Relaxed point defects in LiB3N (P-3m1)

Each is one defect in a periodic cell, named by the atoms that it adds and removes. Nearby atoms may have rearranged, and its site needn't be the most stable one. Unless it was free, the lattice is the bulk crystal's, which may come from another functional.

One N vacancy (B84Li28N27, net moment 1 μB), relaxed in r2SCAN:
139
Lattice="-8.3623 -7.2419 0 6.2717 18.1048 0 4.1811 0 -10.4239" pbc="T T T"
B -3.948 -6.089 -9.751
B -2.973 -4.403 -9.755
B -1.243 -4.182 -9.7
B -2.133 -2.741 -9.674
B -0.866 -0.536 -9.657
B 0.864 -0.493 -9.655
B 3.396 -0.407 -9.668
B -0.025 0.972 -9.654
B 1.162 3.159 -9.664
B 2.018 4.654 -9.667
B 5.034 6.722 -9.673
B 0.845 6.785 -9.672
B 3.314 6.757 -9.672
B 4.194 8.224 -9.675
B 2.999 10.404 -9.696
B 5.431 10.365 -9.719
B 7.129 10.362 -9.702
B 6.288 11.841 -9.718
B 7.503 14.018 -9.678
B 8.371 15.521 -9.675
B 2.845 3.184 -9.57
N -2.113 -1.288 -9.131
N 2.145 -1.144 -9.124
N -0.035 2.402 -9.109
N 2.067 6.07 -9.117
N 4.211 9.66 -9.142
N 6.283 13.257 -9.141
Li 2.07 1.226 -8.565
Li 4.151 4.827 -8.565
Li -0.086 -2.446 -8.53
Li -0.068 4.881 -8.517
Li 2.076 8.493 -8.531
Li 6.278 8.5 -8.522
Li 4.287 12.002 -8.511
Li -4.204 -4.823 -7.416
Li -2.122 -1.206 -7.095
Li 0.021 2.429 -7.083
Li 2.095 6.034 -7.091
Li 4.175 9.642 -7.092
Li 6.258 13.285 -7.083
Li 8.344 16.913 -7.096
N -2.096 1.207 -6.495
N 2.085 1.209 -6.507
N -0.001 4.826 -6.496
N 4.178 4.833 -6.505
N 2.093 8.448 -6.502
N 4.189 12.069 -6.499
N 6.272 15.691 -6.504
B -2.953 -3.13 -5.962
B -1.238 -3.124 -5.956
B -0.006 -0.988 -5.954
B -0.86 0.495 -5.952
B 0.852 0.497 -5.954
B 2.096 2.633 -5.955
B 2.949 4.113 -5.956
B -0.001 6.253 -5.953
B 0.857 7.735 -5.956
B 2.092 9.878 -5.961
B 1.236 11.367 -5.966
B 2.946 11.364 -5.966
B 4.174 13.496 -5.961
B 7.506 14.978 -5.956
B -2.091 2.632 -5.946
B -1.234 4.115 -5.945
B 1.237 4.115 -5.95
B 4.179 6.254 -5.947
B 3.323 7.736 -5.945
B 5.034 7.737 -5.944
B 5.417 11.357 -5.946
B -5.413 -4.114 -4.475
B -2.093 -2.633 -4.473
B -3.326 -0.494 -4.461
B -0.857 -0.494 -4.467
B 0.855 -0.496 -4.474
B -0.003 0.988 -4.467
B -2.947 3.126 -4.463
B -1.233 3.127 -4.462
B 1.235 3.128 -4.467
B -2.089 4.611 -4.463
B 2.091 4.609 -4.467
B -0.856 6.749 -4.47
B 0.855 6.748 -4.469
B 3.323 6.746 -4.462
B 0 8.232 -4.475
B 4.18 8.231 -4.462
B 1.235 10.371 -4.482
B 2.945 10.372 -4.477
B 2.092 11.854 -4.483
B 3.323 13.99 -4.479
B 5.035 13.991 -4.475
N -4.179 -4.828 -3.931
N -2.091 -1.209 -3.915
N 0 2.412 -3.912
N -2.092 6.039 -3.92
N 2.087 6.035 -3.915
N 0.002 9.657 -3.932
N 4.177 9.659 -3.918
Li -6.268 -6.031 -3.376
Li -4.176 -2.427 -3.323
Li -2.074 1.213 -3.303
Li 0.008 4.831 -3.301
Li 2.096 8.449 -3.331
Li 4.172 12.065 -3.348
Li 6.268 15.685 -3.324
Li -2.071 -1.178 -1.881
Li -4.156 2.386 -1.887
Li -0.046 2.453 -1.856
Li -2.121 6.017 -1.886
Li 2.113 6.032 -1.882
Li 0.027 9.64 -1.913
Li 2.13 13.247 -1.915
N 0.048 12.039 -1.376
N -4.213 -2.412 -1.278
N 2.096 8.423 -1.291
N -2.091 8.479 -1.278
N 4.176 12.107 -1.313
N -2.084 1.231 -1.238
N -0.022 4.788 -1.247
B -6.226 -4.656 -0.806
B 2.111 9.858 -0.761
B -1.175 11.344 -0.802
B 1.261 11.338 -0.785
B 2.963 11.352 -0.767
B -5.426 -3.174 -0.745
B -4.186 -0.995 -0.718
B -5.039 0.479 -0.72
B -3.323 0.491 -0.704
B -0.817 0.561 -0.687
B -2.107 2.647 -0.666
B 1.196 4.043 -0.693
B -2.98 4.14 -0.716
B -1.256 4.11 -0.666
B -0.011 6.232 -0.726
B -0.857 7.735 -0.737
B 0.857 7.716 -0.737
B -2.051 9.907 -0.74
B 4.177 13.53 -0.74
B 3.311 15.005 -0.732
B 5.03 15.012 -0.735
